Relaxed crystal structures

Fe2MoO4 (Imma), relaxed in r2SCAN+U:
{"group": "Imma", "cell": {"a": 5.971, "b": 6.15, "c": 8.888}, "sites": [["Fe", "4e", 0, 0.25, 0.1167], ["Fe", "4b", 0, 0, 0.5], ["Mo", "4d", 0.25, 0.25, 0.75], ["O", "8h", 0, -0.0132, 0.2527], ["O", "8i", 0.2625, 0.25, -0.0234]]}

Zn2Fe3MoO8 (R-3m), relaxed in r2SCAN+U:
{"group": "R-3m", "cell": {"a": 6.017, "c": 14.831}, "sites": [["Zn", "6c", 0, 0, 0.3749], ["Fe", "9d", 0.5, 0, 0.5], ["Mo", "3a", 0, 0, 0], ["O", "6c", 0, 0, 0.2404], ["O", "18h", 0.1565, -0.1565, 0.0896]]}

Li2Fe3MoO8 (C2), relaxed in r2SCAN+U:
{"group": "C2", "cell": {"a": 10.508, "b": 5.949, "c": 10.344, "beta": 109.39}, "sites": [["Li", "4c", 0.1962, 0, 0.063], ["Li", "4c", 0.1981, 0.5045, 0.5622], ["Fe", "2a", 0, 0.5007, 0], ["Fe", "2b", 0, 0.9723, 0.5], ["Fe", "4c", 0.0056, 0.2451, 0.2484], ["Fe", "4c", 0.0073, 0.7465, 0.7537], ["Mo", "4c", 0.25, 0.0142, 0.7476], ["O", "4c", 0.0981, 0.0009, 0.3683], ["O", "4c", 0.1012, 0.4916, 0.8692], ["O", "4c", 0.1204, 0.5021, 0.3572], ["O", "4c", 0.1201, 0.7296, 0.1318], ["O", "4c", 0.1246, 0.0012, 0.8588], ["O", "4c", 0.1263, 0.7686, 0.6336], ["O", "4c", 0.1311, 0.2212, 0.6349], ["O", "4c", 0.1309, 0.2791, 0.1373]]}

Mn2Cr3MoO8 (R-3m), relaxed in r2SCAN+U:
{"group": "R-3m", "cell": {"a": 6.019, "c": 15.01}, "sites": [["Mn", "6c", 0, 0, 0.3742], ["Cr", "9d", 0.5, 0, 0.5], ["Mo", "3a", 0, 0, 0], ["O", "6c", 0, 0, 0.2357], ["O", "18h", 0.1528, -0.1528, 0.0933]]}

Li3Fe4MoO8 (C2/m), relaxed in r2SCAN+U:
{"group": "C2/m", "cell": {"a": 10.544, "b": 5.973, "c": 6.019, "beta": 125.2}, "sites": [["Li", "2b", 0, 0.5, 0], ["Li", "4e", 0.25, 0.25, 0], ["Fe", "2c", 0, 0, 0.5], ["Fe", "2d", 0, 0.5, 0.5], ["Fe", "4f", 0.25, 0.25, 0.5], ["Mo", "2a", 0, 0, 0], ["O", "8j", 0.0116, 0.2573, 0.2559], ["O", "4i", 0.2467, 0, 0.257], ["O", "4i", 0.2617, 0.5, 0.2818]]}

Li2Fe4MoO8 (C2/m), relaxed in r2SCAN+U:
{"group": "C2/m", "cell": {"a": 10.481, "b": 5.939, "c": 5.993, "beta": 124.08}, "sites": [["Li", "4e", 0.25, 0.25, 0], ["Fe", "2c", 0, 0, 0.5], ["Fe", "2d", 0, 0.5, 0.5], ["Fe", "4f", 0.25, 0.25, 0.5], ["Mo", "2a", 0, 0, 0], ["O", "8j", 0.0113, 0.24, 0.2715], ["O", "4i", 0.2454, 0, 0.2557], ["O", "4i", 0.2674, 0.5, 0.2862]]}

Li5Fe4MoO10 (C2/m), relaxed in r2SCAN+U:
{"group": "C2/m", "cell": {"a": 5.169, "b": 14.665, "c": 5.208, "beta": 111.08}, "sites": [["Li", "4g", 0, 0.2068, 0], ["Li", "4g", 0, 0.3971, 0], ["Li", "2d", 0, 0.5, 0.5], ["Fe", "4h", 0, 0.1011, 0.5], ["Fe", "4h", 0, 0.3035, 0.5], ["Mo", "2a", 0, 0, 0], ["O", "4i", 0.7646, 0, 0.2579], ["O", "8j", 0.2428, 0.1021, 0.2616], ["O", "8j", 0.7495, 0.2001, 0.2714]]}

Li4Fe4MoO10 (C2/m), relaxed in r2SCAN+U:
{"group": "C2/m", "cell": {"a": 5.265, "b": 14.349, "c": 5.349, "beta": 114.35}, "sites": [["Li", "4g", 0, 0.2085, 0], ["Li", "4g", 0, 0.4013, 0], ["Fe", "4h", 0, 0.1005, 0.5], ["Fe", "4h", 0, 0.3066, 0.5], ["Mo", "2a", 0, 0, 0], ["O", "4i", 0.7749, 0, 0.2407], ["O", "8j", 0.2214, 0.1023, 0.2529], ["O", "8j", 0.7373, 0.1998, 0.2762]]}

Li4Fe5MoO10 (P-1), relaxed in r2SCAN+U:
{"group": "P-1", "cell": {"a": 5.229, "b": 7.884, "c": 6.091, "alpha": 125.47, "beta": 107.3, "gamma": 71.37}, "sites": [["Li", "2i", 0.3967, 0.2126, -0.0111], ["Li", "2i", 0.8025, 0.4107, -0.0024], ["Fe", "1b", 0, 0, 0.5], ["Fe", "2i", 0.4011, 0.2078, 0.5121], ["Fe", "2i", 0.8006, 0.4061, 0.5145], ["Mo", "1a", 0, 0, 0], ["O", "2i", 0.288, 0.9129, 0.2623], ["O", "2i", 0.7192, 0.1009, 0.2611], ["O", "2i", 0.0799, 0.3124, 0.2598], ["O", "2i", 0.4991, 0.5005, 0.2715], ["O", "2i", 0.9175, 0.7047, 0.2643]]}

Li4Fe5MoO10 (P1), relaxed in r2SCAN:
{"group": "P1", "cell": {"a": 5.104, "b": 5.844, "c": 6.723, "alpha": 103.06, "beta": 97.28, "gamma": 106.47}, "sites": [["Li", "1a", 0, 0, 0], ["Li", "1a", 0.1749, 0.3513, 0.3659], ["Li", "1a", 0.3955, 0.8129, 0.8092], ["Li", "1a", 0.5747, 0.1709, 0.1662], ["Fe", "1a", 0.1932, 0.8623, 0.3749], ["Fe", "1a", 0.3929, 0.3006, 0.7905], ["Fe", "1a", 0.5815, 0.6903, 0.1951], ["Fe", "1a", 0.7943, 0.1007, 0.594], ["Fe", "1a", 0.9945, 0.5034, 0.0204], ["Mo", "1a", 0.7821, 0.5674, 0.5966], ["O", "1a", 0.0699, 0.9193, 0.6818], ["O", "1a", 0.0965, 0.4411, 0.6974], ["O", "1a", 0.2893, 0.349, 0.0838], ["O", "1a", 0.2892, 0.8404, 0.0894], ["O", "1a", 0.4772, 0.2306, 0.4892], ["O", "1a", 0.4968, 0.7326, 0.5016], ["O", "1a", 0.6847, 0.156, 0.877], ["O", "1a", 0.7004, 0.6417, 0.893], ["O", "1a", 0.8823, 0.5202, 0.3055], ["O", "1a", 0.8847, 0.0179, 0.3056]]}

Li4Fe5MoO10 (C2), relaxed in r2SCAN+U:
{"group": "C2", "cell": {"a": 5.17, "b": 15.087, "c": 5.21, "beta": 109.53}, "sites": [["Li", "2a", 0, 0.203, 0], ["Li", "2a", 0, 0.7944, 0], ["Li", "2a", 0, 0.3926, 0], ["Li", "2a", 0, 0.6039, 0], ["Fe", "2a", 0, -0.0069, 0], ["Fe", "2b", 0, 0.4958, 0.5], ["Mo", "2b", 0, 0.0992, 0.5], ["Fe", "2b", 0, 0.894, 0.5], ["Fe", "2b", 0, 0.2973, 0.5], ["Fe", "2b", 0, 0.6972, 0.5], ["O", "4c", 0.7741, 0.9924, 0.2526], ["O", "4c", 0.2627, 0.1, 0.2616], ["O", "4c", 0.2534, 0.8926, 0.2696], ["O", "4c", 0.7508, 0.2003, 0.2655], ["O", "4c", 0.7539, 0.796, 0.2736]]}

Li4Fe5MoO10 (P-1), relaxed in r2SCAN+U:
{"group": "P-1", "cell": {"a": 9.335, "b": 9.278, "c": 7.904, "alpha": 54.12, "beta": 53.8, "gamma": 90.22}, "sites": [["Li", "2i", 0.5786, 0.5262, 0.741], ["Li", "2i", 0.9658, 0.3061, 0.7809], ["Li", "2i", 0.7615, 0.9143, 0.7756], ["Li", "2i", 0.1728, 0.721, 0.7586], ["Fe", "2i", 0.3684, 0.131, 0.7484], ["Fe", "2i", 0.0747, 0.0218, 0.7487], ["Fe", "2i", 0.4905, 0.831, 0.7337], ["Fe", "2i", 0.2767, 0.4278, 0.7435], ["Fe", "2i", 0.6784, 0.2311, 0.7471], ["Mo", "2i", 0.8712, 0.625, 0.7521], ["O", "2i", 0.8298, 0.7847, 0.2462], ["O", "2i", 0.2413, 0.5892, 0.2151], ["O", "2i", 0.6252, 0.3755, 0.2354], ["O", "2i", 0.0441, 0.1957, 0.2189], ["O", "2i", 0.4452, 0.989, 0.2185], ["O", "2i", 0.3178, 0.2698, 0.2545], ["O", "2i", 0.7062, 0.0716, 0.2762], ["O", "2i", 0.1254, 0.8639, 0.2675], ["O", "2i", 0.4995, 0.6645, 0.275], ["O", "2i", 0.9224, 0.4557, 0.2774]]}
